Relaxed crystal structures

WMnP (Pnma), relaxed in r2SCAN:
{"group": "Pnma", "cell": {"a": 6.203, "b": 3.398, "c": 7.141}, "sites": [["W", "4c", 0.0323, 0.25, 0.6609], ["Mn", "4c", 0.1396, 0.25, 0.0629], ["P", "4c", 0.2664, 0.25, 0.3669]]}

MoMnP (Pnma), relaxed in r2SCAN:
{"group": "Pnma", "cell": {"a": 6.133, "b": 3.429, "c": 7.302}, "sites": [["Mo", "4c", 0.0324, 0.25, 0.6633], ["Mn", "4c", 0.1401, 0.25, 0.0593], ["P", "4c", 0.2634, 0.25, 0.366]]}

MoMnP (Pnma), relaxed in r2SCAN:
{"group": "Pnma", "cell": {"a": 6.774, "b": 3.276, "c": 7.824}, "sites": [["Mn", "4c", 0.0029, 0.25, 0.6511], ["Mo", "4c", 0.1557, 0.25, 0.0641], ["P", "4c", 0.2987, 0.25, 0.3473]]}

MoMnP (P21/m), relaxed in r2SCAN:
{"group": "P2_1/m", "cell": {"a": 6.724, "b": 3.221, "c": 7.494, "beta": 86.4}, "sites": [["Mo", "2e", 0.1527, 0.25, 0.0701], ["Mn", "2e", 0.6352, 0.25, 0.4451], ["Mn", "2e", 0.0469, 0.25, 0.6512], ["Mo", "2e", 0.5145, 0.25, 0.8229], ["P", "2e", 0.2617, 0.25, 0.3643], ["P", "2e", 0.7729, 0.25, 0.1553]]}
